Relaxed structures from a DFT study of the reaction O-Zr(C5H5)(NMe2)2* + O3 → O-Zr(C5H5)(NMe2)(NMeCH2-OOOH)* (oxidant's insertion; following O-H* + ZrCp(NMe2)3 → O-Zr(C5H5)(NMe2)2* + HNMe2; the grafted Zr is bonded to one O of the surface) on α-cristobalite SiO2(101) with 4.9 single silanols per nm²

They can include metastable forms and reference structures, such as a clean host or a free molecule. Learned potentials proposed many of the starting structures, and made any amorphous part.

A slab (C9H32N2O67Si32Zr), relaxed in r2SCAN+rVV10 with the first 40 atoms held:
143
Lattice="12.8567 0 0 -2.0524 12.6918 0 0 0 27.5" pbc="T T F"
H 7.08 2.814 6
H 3.353 5.987 6
H -0.375 9.16 6
H 8.755 12.333 6
H 1.73 0.184 6.474
H 10.859 3.357 6.474
H 7.132 6.53 6.474
H 3.405 9.703 6.474
O 5.86 1.102 7.332
O 2.133 4.275 7.332
O 11.262 7.448 7.332
O 7.535 10.621 7.332
Si 6.589 2.542 7.355
Si 2.862 5.715 7.355
Si -0.866 8.888 7.355
Si 8.264 12.061 7.355
Si 2.254 0.295 7.843
O 9.267 0.518 7.773
Si 11.383 3.467 7.843
O 5.539 3.691 7.773
Si 7.656 6.64 7.843
O 1.812 6.864 7.773
Si 3.929 9.813 7.843
O 10.941 10.037 7.773
O 0 2.816 7.898
O 9.129 5.989 7.898
O 5.402 9.162 7.898
O 1.675 12.335 7.898
Si 5.232 0.017 8.345
O 2.383 1.84 8.29
Si 1.505 3.19 8.345
O 11.512 5.013 8.29
Si 10.634 6.363 8.345
O 7.785 8.186 8.29
Si 6.907 9.536 8.345
O 4.058 11.358 8.29
O 7.806 2.577 8.414
O 4.078 5.75 8.414
O 0.351 8.923 8.414
O 9.481 12.096 8.414
Si 9.099 1.717 8.853
O 10.407 2.667 8.868
Si 5.382 4.893 8.852
O 6.68 5.853 8.863
Si 1.652 8.065 8.855
O 2.954 9.021 8.862
Si 10.781 11.238 8.856
O -0.776 12.197 8.862
O 5.25 0.665 9.821
O 1.464 3.808 9.837
O 10.654 7.023 9.811
O 6.966 10.207 9.807
O 8.844 1.141 10.343
O 5.227 4.325 10.358
O 1.487 7.495 10.36
O 10.613 10.659 10.357
O 5.498 8.507 11.146
Si 6.277 9.924 11.223
O 1.689 11.752 11.236
Si 4.557 0.456 11.26
Si 0.872 3.637 11.332
O 9.31 5.304 11.262
Si 10.017 6.763 11.262
O 0.089 2.225 11.446
O 3.604 1.703 11.598
O 8.942 7.931 11.591
O 5.222 11.102 11.555
O -0.123 4.863 11.684
Si 9.374 1.298 11.865
Si 5.72 4.552 11.886
Si 1.955 7.753 11.89
Si 11.074 10.873 11.899
O 10.841 0.653 11.986
O 7.197 3.965 12.151
O 5.822 6.127 12.239
O 3.436 7.159 12.17
O 2.077 9.325 12.227
O -0.311 10.278 12.185
O 9.506 2.849 12.288
Si 4.997 7.501 12.318
O -1.697 12.433 12.291
O 5.748 0.427 12.371
Si 12.334 1.096 12.441
O 2.106 3.717 12.37
Si 8.758 4.276 12.398
O 11.187 6.882 12.363
O 7.414 9.943 12.373
Si 1.239 10.704 12.4
Si 8.738 9.073 12.722
Si 4.989 12.225 12.686
O 8.336 0.485 12.836
Si 3.388 2.812 12.766
Si -0.374 6.011 12.81
O 10.012 10.058 12.824
O 4.684 3.789 12.853
O 0.916 7.001 12.873
O 5.309 8.253 13.746
O 1.585 11.362 13.82
O 9.017 4.953 13.857
O 12.26 1.587 13.969
H 6.233 8.191 14.042
O 3.153 2.017 14.138
O 8.359 8.358 14.144
H 4.952 10.48 14.08
O 4.602 11.386 14.08
H 9.944 4.975 14.15
O -0.801 5.415 14.241
H 8.748 7.491 14.312
H 0.055 2.177 14.387
H 5.179 1.116 14.719
H -0.218 4.76 14.73
H -0.426 12.36 14.705
H 2.891 2.515 14.961
H 3.59 8.561 15
H 6.858 1.466 15.18
O 0.647 3.573 15.323
H 0.95 8.774 15.392
C 5.849 1.284 15.577
Zr 2.58 11.48 15.572
C -0.499 12.643 15.749
H 1.201 0.986 15.834
C 3.108 9.057 15.828
H 5.483 2.209 16.042
C 1.719 9.162 16.043
O 1.517 4.014 16.261
H -1.247 12.013 16.254
O 2.601 3.259 16.378
N 0.767 12.505 16.417
N 5.824 0.162 16.496
C 3.775 9.719 16.896
H 4.844 9.813 17.015
C 1.521 9.89 17.238
H 7.732 0.559 17.274
C 6.707 0.363 17.615
H 2.799 1.535 17.551
C 2.828 0.441 17.705
H 0.566 10.13 17.68
C 2.791 10.228 17.768
H 6.398 1.231 18.216
H 1.924 0.187 18.272
H 3.723 0.184 18.266
H 4.673 12.178 18.261
H 2.966 10.783 18.677

A slab (C9H32N2O67Si32Zr), relaxed in r2SCAN+rVV10 with the first 40 atoms held:
143
Lattice="12.8567 0 0 -2.0524 12.6918 0 0 0 27.5" pbc="T T F"
H 7.08 2.814 6
H 3.353 5.987 6
H -0.375 9.16 6
H 8.755 12.333 6
H 1.73 0.184 6.474
H 10.859 3.357 6.474
H 7.132 6.53 6.474
H 3.405 9.703 6.474
O 5.86 1.102 7.332
O 2.133 4.275 7.332
O 11.262 7.448 7.332
O 7.535 10.621 7.332
Si 6.589 2.542 7.355
Si 2.862 5.715 7.355
Si -0.866 8.888 7.355
Si 8.264 12.061 7.355
Si 2.254 0.295 7.843
O 9.267 0.518 7.773
Si 11.383 3.467 7.843
O 5.539 3.691 7.773
Si 7.656 6.64 7.843
O 1.812 6.864 7.773
Si 3.929 9.813 7.843
O 10.941 10.037 7.773
O 0 2.816 7.898
O 9.129 5.989 7.898
O 5.402 9.162 7.898
O 1.675 12.335 7.898
Si 5.232 0.017 8.345
O 2.383 1.84 8.29
Si 1.505 3.19 8.345
O 11.512 5.013 8.29
Si 10.634 6.363 8.345
O 7.785 8.186 8.29
Si 6.907 9.536 8.345
O 4.058 11.358 8.29
O 7.806 2.577 8.414
O 4.078 5.75 8.414
O 0.351 8.923 8.414
O 9.481 12.096 8.414
Si 9.098 1.717 8.851
O 10.407 2.666 8.869
Si 5.381 4.892 8.853
O 6.68 5.852 8.864
Si 1.652 8.065 8.853
O 2.954 9.022 8.862
Si 10.782 11.237 8.858
O -0.777 12.198 8.862
O 5.22 0.683 9.82
O 1.471 3.812 9.828
O 10.667 7.007 9.821
O 6.98 10.202 9.807
O 8.824 1.137 10.335
O 5.225 4.325 10.36
O 1.489 7.491 10.356
O 10.63 10.654 10.36
O 5.536 8.476 11.14
Si 6.303 9.898 11.224
O 1.712 11.741 11.238
Si 4.57 0.451 11.278
Si 0.884 3.643 11.321
O 9.336 5.285 11.276
Si 10.044 6.743 11.28
O 0.124 2.224 11.466
O 8.971 7.912 11.61
O 5.237 11.063 11.559
O 3.614 1.665 11.72
O -0.118 4.864 11.654
Si 9.398 1.275 11.842
O 10.867 0.632 11.897
Si 5.743 4.536 11.883
Si 1.971 7.74 11.883
Si 11.096 10.871 11.901
O 7.219 3.941 12.122
O 3.455 7.141 12.143
O 2.098 9.311 12.225
O -0.288 10.278 12.197
O 9.53 2.821 12.283
O 2.138 3.767 12.328
O 5.842 6.107 12.255
Si 5.013 7.481 12.312
O -1.679 12.43 12.291
O 5.793 0.408 12.354
Si 12.333 1.086 12.435
Si 8.778 4.245 12.396
O 11.202 6.852 12.397
O 7.439 9.924 12.373
Si 1.267 10.693 12.403
Si 8.766 9.062 12.732
Si 5.027 12.201 12.676
O 8.381 0.449 12.826
Si 3.384 2.855 12.808
Si -0.344 5.985 12.812
O 10.038 10.05 12.828
O 4.726 3.766 12.867
O 0.937 6.988 12.868
O 5.306 8.245 13.74
O 1.64 11.348 13.818
O 9.011 4.901 13.868
O 12.211 1.544 13.958
H 6.228 8.187 14.041
H 4.958 10.45 14.057
O 4.643 11.37 14.08
H 9.92 4.866 14.206
O -0.701 5.336 14.239
O 8.384 8.362 14.16
O 3.037 2.265 14.265
H 8.788 7.508 14.348
H -0.105 2.269 14.387
H 5.126 1.141 14.598
H -0.114 4.622 14.623
H 1.608 0.319 14.666
H 2.223 2.706 14.672
H 6.795 1.594 14.989
O 0.83 3.364 15.091
H 3.832 8.634 15.254
H -0.612 11.372 15.254
C 5.808 1.387 15.427
H 1.173 8.762 15.517
Zr 2.678 11.54 15.544
C -0.477 12.405 15.58
H 5.409 2.316 15.851
C 3.297 9.177 16.02
H 0.732 0.054 16.183
C 1.895 9.237 16.165
N 0.78 12.557 16.26
N 5.857 0.31 16.397
O 0.605 3.149 16.521
O 12.23 3.118 16.829
H 2.774 1.835 16.877
H 7.766 0.817 17.116
C 3.885 9.949 17.06
H 4.943 10.104 17.212
C 2.825 0.831 17.321
C 1.612 10.05 17.287
C 6.754 0.606 17.486
H 0.629 10.282 17.668
C 2.842 10.486 17.842
H 1.935 0.721 17.948
H 3.737 0.762 17.91
H 6.426 1.495 18.042
H 4.76 12.461 18.181
H 2.951 11.126 18.704

A slab (C9H32N2O67Si32Zr), relaxed in r2SCAN+rVV10 with the first 40 atoms held:
143
Lattice="12.8567 0 0 -2.0524 12.6918 0 0 0 27.5" pbc="T T F"
H 7.08 2.814 6
H 3.353 5.987 6
H -0.375 9.16 6
H 8.755 12.333 6
H 1.73 0.184 6.474
H 10.859 3.357 6.474
H 7.132 6.53 6.474
H 3.405 9.703 6.474
O 5.86 1.102 7.332
O 2.133 4.275 7.332
O 11.262 7.448 7.332
O 7.535 10.621 7.332
Si 6.589 2.542 7.355
Si 2.862 5.715 7.355
Si -0.866 8.888 7.355
Si 8.264 12.061 7.355
Si 2.254 0.295 7.843
O 9.267 0.518 7.773
Si 11.383 3.467 7.843
O 5.539 3.691 7.773
Si 7.656 6.64 7.843
O 1.812 6.864 7.773
Si 3.929 9.813 7.843
O 10.941 10.037 7.773
O 0 2.816 7.898
O 9.129 5.989 7.898
O 5.402 9.162 7.898
O 1.675 12.335 7.898
Si 5.232 0.017 8.345
O 2.383 1.84 8.29
Si 1.505 3.19 8.345
O 11.512 5.013 8.29
Si 10.634 6.363 8.345
O 7.785 8.186 8.29
Si 6.907 9.536 8.345
O 4.058 11.358 8.29
O 7.806 2.577 8.414
O 4.078 5.75 8.414
O 0.351 8.923 8.414
O 9.481 12.096 8.414
Si 9.102 1.719 8.849
Si 10.774 11.237 8.848
O 10.409 2.67 8.865
Si 5.382 4.894 8.855
O 6.681 5.851 8.863
Si 1.65 8.066 8.851
O 2.953 9.021 8.864
O -0.774 12.187 8.866
O 5.273 0.619 9.841
O 10.677 7.031 9.806
O 6.959 10.191 9.815
O 1.49 3.79 9.851
O 8.864 1.152 10.34
O 10.532 10.648 10.331
O 5.225 4.342 10.368
O 1.472 7.49 10.351
O 9.32 5.295 11.213
Si 10.035 6.747 11.249
O 5.49 8.522 11.19
Si 6.287 9.932 11.248
Si 4.633 0.422 11.305
O 1.72 11.745 11.34
O 0.145 2.172 11.443
Si 0.918 3.588 11.351
O 3.67 1.679 11.608
O 8.957 7.904 11.59
O 5.27 11.132 11.591
O -0.078 4.807 11.725
Si 11.056 10.823 11.849
O 10.881 0.649 11.949
Si 9.423 1.32 11.85
Si 5.741 4.568 11.891
Si 1.96 7.731 11.875
O -0.331 10.172 11.987
O 7.218 3.967 12.125
O 3.434 7.12 12.129
O 2.084 9.3 12.239
O 9.57 2.877 12.259
O 5.838 6.139 12.264
Si 4.982 7.5 12.342
O -1.666 12.372 12.274
O 5.798 0.399 12.43
Si 12.375 1.048 12.436
O 2.138 3.636 12.414
Si 8.78 4.279 12.363
O 11.201 6.829 12.358
O 7.439 9.912 12.385
Si 1.171 10.631 12.378
Si 8.752 9.034 12.731
O 8.389 0.558 12.836
Si 3.461 2.783 12.777
Si -0.351 5.984 12.812
O 10.033 10.018 12.825
Si 5.081 12.238 12.763
O 4.711 3.804 12.87
O 0.926 6.986 12.868
O 9.026 4.986 13.814
O 5.193 8.233 13.794
O 1.238 11.196 13.889
O 12.325 1.501 13.968
H 3.201 1.064 14.137
H 9.941 4.973 14.138
H 6.096 8.197 14.141
H 4.942 10.508 14.129
O 3.31 2.018 14.205
H 8.714 7.389 14.242
O 8.42 8.305 14.155
O 4.898 11.471 14.188
O -0.75 5.421 14.27
H 0.033 2.171 14.417
H -0.156 4.751 14.707
H 2.761 8.417 14.666
H 10.588 11.549 14.857
O 0.73 3.494 15.226
H -0.785 12.433 15.199
C 2.428 8.719 15.646
C -1.548 11.773 15.647
H 3.381 12.655 15.73
Zr 1.003 10.766 15.827
H 0.501 7.629 15.884
H 10.176 9.399 15.889
H 4.761 1.553 16.136
N -0.957 10.557 16.2
C 1.238 8.305 16.294
H 4.045 10.108 16.296
H 10.82 12.38 16.417
C 4.906 0.53 16.5
C 3.114 9.603 16.51
O 0.617 3.392 16.568
C 10.891 9.643 16.683
N 1.58 12.614 16.815
O 0.619 2.176 17.009
H 11.345 8.717 17.033
H 2.171 1.382 17.214
H 5.537 0.574 17.398
H 10.325 10.091 17.511
C 1.199 8.928 17.567
C 2.833 0.626 17.74
C 2.354 9.728 17.701
H 0.071 12.658 18.244
H 0.416 8.824 18.302
H 3.422 1.196 18.467
H 2.612 10.336 18.555

A slab (C9H32N2O67Si32Zr), relaxed in r2SCAN+rVV10 with the first 40 atoms held:
143
Lattice="12.8567 0 0 -2.0524 12.6918 0 0 0 27.5" pbc="T T F"
H 7.08 2.814 6
H 3.353 5.987 6
H -0.375 9.16 6
H 8.755 12.333 6
H 1.73 0.184 6.474
H 10.859 3.357 6.474
H 7.132 6.53 6.474
H 3.405 9.703 6.474
O 5.86 1.102 7.332
O 2.133 4.275 7.332
O 11.262 7.448 7.332
O 7.535 10.621 7.332
Si 6.589 2.542 7.355
Si 2.862 5.715 7.355
Si -0.866 8.888 7.355
Si 8.264 12.061 7.355
Si 2.254 0.294 7.843
O 9.266 0.518 7.774
Si 11.383 3.467 7.843
O 5.539 3.691 7.774
Si 7.656 6.64 7.843
O 1.812 6.864 7.774
Si 3.929 9.813 7.843
O 10.942 10.037 7.774
O 0 2.816 7.898
O 9.129 5.989 7.898
O 5.402 9.162 7.898
O 1.675 12.335 7.898
Si 5.232 0.017 8.345
O 2.383 1.84 8.29
Si 1.505 3.19 8.345
O 11.512 5.013 8.29
Si 10.634 6.363 8.345
O 7.785 8.186 8.29
Si 6.907 9.536 8.345
O 4.058 11.358 8.29
O 7.806 2.577 8.414
O 4.078 5.75 8.414
O 0.351 8.923 8.414
O 9.48 12.096 8.414
Si 9.108 1.72 8.848
Si 10.78 11.242 8.845
O 10.407 2.678 8.864
Si 5.374 4.889 8.863
O 6.679 5.843 8.865
Si 1.649 8.063 8.852
O 2.953 9.018 8.866
O -0.772 12.193 8.864
O 5.237 0.637 9.843
O 1.539 3.89 9.788
O 10.632 6.986 9.838
O 6.958 10.155 9.829
O 8.944 1.127 10.341
O 1.444 7.477 10.345
O 10.569 10.69 10.344
O 5.169 4.324 10.368
O 0.141 2.164 11.154
Si 0.881 3.607 11.221
O 5.499 8.472 11.236
Si 4.635 0.381 11.322
O 9.171 5.381 11.321
Si 9.993 6.776 11.306
Si 6.282 9.894 11.261
O 1.813 11.651 11.314
O -0.178 4.769 11.582
O 5.262 11.109 11.564
O 3.605 1.563 11.714
O 9.027 8.017 11.667
Si 9.442 1.362 11.863
Si 5.651 4.488 11.911
Si 1.933 7.657 11.877
Si -1.755 10.904 11.855
O -0.304 10.232 12.028
O 10.929 0.777 12.111
O 7.125 3.867 12.114
O 3.412 7.047 12.086
O 9.531 2.931 12.219
O -1.596 12.469 12.249
Si 12.478 1.16 12.319
O 2.063 3.645 12.311
O 5.777 6.053 12.314
O 2.057 9.208 12.289
O 5.832 0.394 12.416
Si 8.658 4.28 12.4
O 11.173 6.761 12.414
Si 4.949 7.434 12.358
O 7.412 9.919 12.413
Si 1.23 10.593 12.395
Si 5.114 12.225 12.731
O 8.417 0.553 12.814
Si 3.312 2.735 12.797
Si -0.376 5.873 12.753
O 0.905 6.859 12.839
Si 8.789 9.16 12.795
O 10.03 10.197 12.834
O 4.618 3.697 12.883
O -0.136 1.905 13.756
O 5.109 8.157 13.823
O 8.795 4.852 13.91
O 1.406 11.194 13.877
H 0.806 2.018 13.994
H 4.969 10.492 14.096
O 2.746 2.148 14.193
H -0.476 4.175 14.191
O -0.664 5.121 14.167
H 9.677 5.085 14.222
H 5.976 8.068 14.238
O 4.985 11.455 14.16
O 8.538 8.557 14.275
H 3.04 1.381 14.775
H 9.341 8.372 14.788
H -1.095 12.66 14.996
H 5.293 0.14 15.108
O -0.55 9.655 15.166
H 10.355 11.615 15.282
H 3.085 8.6 15.389
H 4.967 1.805 15.589
O -0.729 8.326 15.646
O 10.914 7.945 15.66
Zr 1.071 11 15.813
C -1.737 12.232 15.766
C 4.868 0.756 15.902
N 3.461 0.414 16.135
C 2.755 9.178 16.242
H 4.138 10.926 16.216
H 12.665 0.365 16.282
C 3.321 10.4 16.685
N -0.963 11.45 16.699
H 5.484 0.63 16.804
H 3.045 2.306 16.969
H 1.074 7.976 17.052
C 1.694 8.855 17.116
C 2.942 1.241 17.213
H 10.113 10.541 17.346
H 1.886 1.037 17.391
C 11.104 10.815 17.719
C 2.601 10.83 17.825
H -1.25 9.929 18.1
C 1.594 9.878 18.088
H 3.481 1.071 18.159
H 2.785 11.734 18.386
H 10.97 11.518 18.553
H 0.886 9.918 18.902

A slab (C9H32N2O67Si32Zr), relaxed in r2SCAN+rVV10 with the first 40 atoms held:
143
Lattice="12.8567 0 0 -2.0524 12.6918 0 0 0 27.5" pbc="T T F"
H 7.08 2.814 6
H 3.353 5.987 6
H -0.375 9.16 6
H 8.755 12.333 6
H 1.73 0.184 6.474
H 10.859 3.357 6.474
H 7.132 6.53 6.474
H 3.405 9.703 6.474
O 5.86 1.102 7.332
O 2.133 4.275 7.332
O 11.262 7.448 7.332
O 7.535 10.621 7.332
Si 6.589 2.542 7.355
Si 2.862 5.715 7.355
Si -0.866 8.888 7.355
Si 8.264 12.061 7.355
Si 2.254 0.295 7.843
O 9.267 0.518 7.773
Si 11.383 3.467 7.843
O 5.539 3.691 7.773
Si 7.656 6.64 7.843
O 1.812 6.864 7.773
Si 3.929 9.813 7.843
O 10.941 10.037 7.773
O 0 2.816 7.898
O 9.129 5.989 7.898
O 5.402 9.162 7.898
O 1.675 12.335 7.898
Si 5.232 0.017 8.345
O 2.383 1.84 8.29
Si 1.505 3.19 8.345
O 11.512 5.013 8.29
Si 10.634 6.363 8.345
O 7.785 8.186 8.29
Si 6.907 9.536 8.345
O 4.058 11.358 8.29
O 7.806 2.577 8.414
O 4.078 5.75 8.414
O 0.351 8.923 8.414
O 9.481 12.096 8.414
Si 1.652 8.065 8.85
Si 10.778 11.239 8.847
Si 9.108 1.72 8.85
O 10.407 2.68 8.864
Si 5.372 4.89 8.855
O 6.681 5.84 8.866
O 2.953 9.022 8.864
O -0.774 12.192 8.864
O 5.24 0.633 9.843
O 1.521 3.869 9.804
O 10.648 6.976 9.84
O 6.961 10.179 9.817
O 1.479 7.476 10.344
O 10.561 10.664 10.337
O 8.943 1.147 10.351
O 5.141 4.316 10.35
O 0.159 2.141 11.206
O 5.558 8.453 11.207
Si 4.63 0.379 11.319
Si 0.902 3.58 11.257
O 9.225 5.348 11.33
Si 10.029 6.754 11.313
Si 6.301 9.894 11.253
O 1.783 11.665 11.309
O 5.255 11.079 11.578
O 3.623 1.578 11.71
O -0.154 4.739 11.658
O 9.033 7.971 11.666
Si -1.756 10.854 11.85
Si 9.442 1.338 11.88
Si 5.669 4.475 11.873
Si 1.99 7.685 11.867
O 7.139 3.822 12.007
O -0.301 10.184 12.008
O 10.929 0.753 12.107
O 3.466 7.073 12.094
O -1.605 12.418 12.239
Si 12.481 1.113 12.344
O 9.521 2.896 12.303
O 2.092 3.626 12.338
O 5.826 6.034 12.278
Si 5.015 7.428 12.345
O 2.099 9.24 12.262
O 5.827 0.38 12.413
Si 8.652 4.256 12.373
O 11.221 6.761 12.408
O 7.449 9.935 12.385
Si 1.221 10.594 12.391
Si 5.099 12.202 12.738
O 8.413 0.52 12.817
Si 3.358 2.735 12.814
Si -0.313 5.908 12.766
O 0.959 6.895 12.829
Si 8.784 9.116 12.787
O 10.048 10.123 12.837
O 4.663 3.702 12.88
O -0.158 1.817 13.803
O 8.789 4.952 13.837
O 5.222 8.146 13.801
O 1.351 11.184 13.872
H 0.77 1.947 14.065
H 4.957 10.493 14.141
O 2.86 2.149 14.231
H 6.123 8.123 14.156
O 8.417 8.479 14.231
O 4.945 11.458 14.174
H -0.642 4.296 14.279
O -0.483 5.246 14.253
H 8.562 4.441 14.615
H 9.089 7.955 14.689
H 3.262 1.454 14.83
H 10.752 11.41 14.82
H 3.195 8.833 15.096
H -0.802 12.56 15.075
H 5.707 0.461 15.475
O 11.36 8.834 15.533
H 11.711 6.218 15.641
C -1.468 11.851 15.589
H 5.178 2.089 15.925
O 10.552 7.696 15.892
Zr 1.288 11.223 15.86
C 2.854 9.278 16.02
C 5.135 1.029 16.212
N 3.754 0.56 16.263
N -0.685 10.842 16.304
H 10.771 12.444 16.273
O 11.401 6.693 16.445
H 4.352 10.893 16.378
H 1.02 8.107 16.496
C -1.43 9.714 16.703
C 3.474 10.356 16.703
C 1.718 8.887 16.764
H 2.939 2.361 17.017
H 10.395 9.961 16.984
H 5.636 0.93 17.186
H 1.972 0.915 17.336
C 2.995 1.293 17.269
H -0.944 9.156 17.504
C 1.636 9.726 17.903
C 2.72 10.629 17.867
H 3.454 1.21 18.264
H 2.93 11.403 18.59
H 0.87 9.693 18.663

A slab (C9H32N2O67Si32Zr), relaxed in r2SCAN+rVV10 with the first 40 atoms held:
143
Lattice="12.8567 0 0 -2.0524 12.6918 0 0 0 27.5" pbc="T T F"
H 7.08 2.814 6
H 3.353 5.987 6
H -0.375 9.16 6
H 8.755 12.333 6
H 1.73 0.184 6.474
H 10.859 3.357 6.474
H 7.132 6.53 6.474
H 3.405 9.703 6.474
O 5.86 1.102 7.332
O 2.133 4.275 7.332
O 11.262 7.448 7.332
O 7.535 10.621 7.332
Si 6.589 2.542 7.355
Si 2.862 5.715 7.355
Si -0.866 8.888 7.355
Si 8.264 12.061 7.355
Si 2.254 0.295 7.843
O 9.267 0.518 7.773
Si 11.383 3.467 7.843
O 5.539 3.691 7.773
Si 7.656 6.64 7.843
O 1.812 6.864 7.773
Si 3.929 9.813 7.843
O 10.941 10.037 7.773
O 0 2.816 7.898
O 9.129 5.989 7.898
O 5.402 9.162 7.898
O 1.675 12.335 7.898
Si 5.232 0.017 8.345
O 2.383 1.84 8.29
Si 1.505 3.19 8.345
O 11.512 5.013 8.29
Si 10.634 6.363 8.345
O 7.785 8.186 8.29
Si 6.907 9.536 8.345
O 4.058 11.358 8.29
O 7.806 2.577 8.414
O 4.078 5.75 8.414
O 0.351 8.923 8.414
O 9.481 12.096 8.414
Si 10.778 11.239 8.846
Si 9.108 1.72 8.85
O 10.407 2.68 8.864
Si 5.373 4.89 8.855
O 6.681 5.84 8.867
Si 1.652 8.064 8.851
O 2.953 9.021 8.864
O -0.774 12.191 8.864
O 5.24 0.632 9.843
O 1.524 3.875 9.8
O 10.639 6.99 9.833
O 6.962 10.175 9.821
O 1.478 7.476 10.347
O 10.557 10.659 10.333
O 8.946 1.145 10.351
O 5.148 4.315 10.352
O 0.172 2.135 11.195
O 5.575 8.449 11.22
Si 4.64 0.374 11.323
Si 0.905 3.579 11.251
O 9.246 5.344 11.327
Si 10.03 6.762 11.308
Si 6.316 9.891 11.264
O 1.81 11.65 11.319
O 5.268 11.073 11.599
O 3.622 1.564 11.716
O -0.156 4.73 11.652
O 9.023 7.961 11.687
Si -1.747 10.848 11.84
Si 9.451 1.337 11.878
Si 5.673 4.47 11.876
Si 1.992 7.668 11.87
O 7.148 3.825 12.014
O -0.29 10.18 11.986
O 10.94 0.754 12.103
O 3.475 7.065 12.083
O -1.597 12.412 12.229
Si 12.494 1.109 12.336
O 9.53 2.895 12.298
O 2.099 3.63 12.327
O 5.83 6.028 12.288
O 2.096 9.219 12.282
O 5.841 0.386 12.411
Si 8.664 4.256 12.368
O 11.238 6.789 12.384
Si 5.02 7.422 12.351
O 7.465 9.937 12.396
Si 1.227 10.58 12.392
Si 5.109 12.206 12.748
O 8.427 0.52 12.821
Si 3.357 2.73 12.811
Si -0.322 5.901 12.757
O 0.974 6.857 12.831
Si 8.796 9.113 12.809
O 10.071 10.112 12.837
O 4.669 3.689 12.879
O -0.135 1.814 13.792
O 8.812 4.959 13.83
O 5.215 8.134 13.811
O 1.336 11.171 13.876
H 0.797 1.937 14.049
O 2.842 2.152 14.225
O -0.613 5.255 14.228
H 6.114 8.116 14.171
H 4.966 10.517 14.177
O 4.943 11.482 14.194
H -0.585 4.294 14.293
O 8.458 8.506 14.267
H 8.488 4.498 14.605
H 9.113 7.935 14.714
H 3.223 1.449 14.837
H 10.696 11.376 14.763
H 10.739 6.206 14.967
H -0.842 12.513 14.995
H 3.287 8.932 15.145
H 5.642 0.516 15.463
C -1.521 11.827 15.525
O 10.234 6.795 15.568
O -1.197 8.635 15.693
Zr 1.228 11.22 15.857
H 5.091 2.122 15.962
C 2.897 9.358 16.058
N 3.683 0.569 16.239
C 5.06 1.053 16.215
H 10.723 12.452 16.184
O 11.291 7.382 16.321
N -0.756 10.829 16.27
H 1.119 8.089 16.473
H 4.293 11.049 16.459
C -1.486 9.69 16.673
H 10.288 9.865 16.686
C 1.762 8.903 16.768
C 3.436 10.466 16.76
H 2.834 2.346 17.01
H 5.554 0.928 17.188
C 2.903 1.277 17.248
H 1.886 0.882 17.3
H -1.16 9.306 17.642
C 1.596 9.735 17.901
C 2.632 10.697 17.9
H 3.354 1.186 18.247
H 0.81 9.658 18.637
H 2.774 11.482 18.628
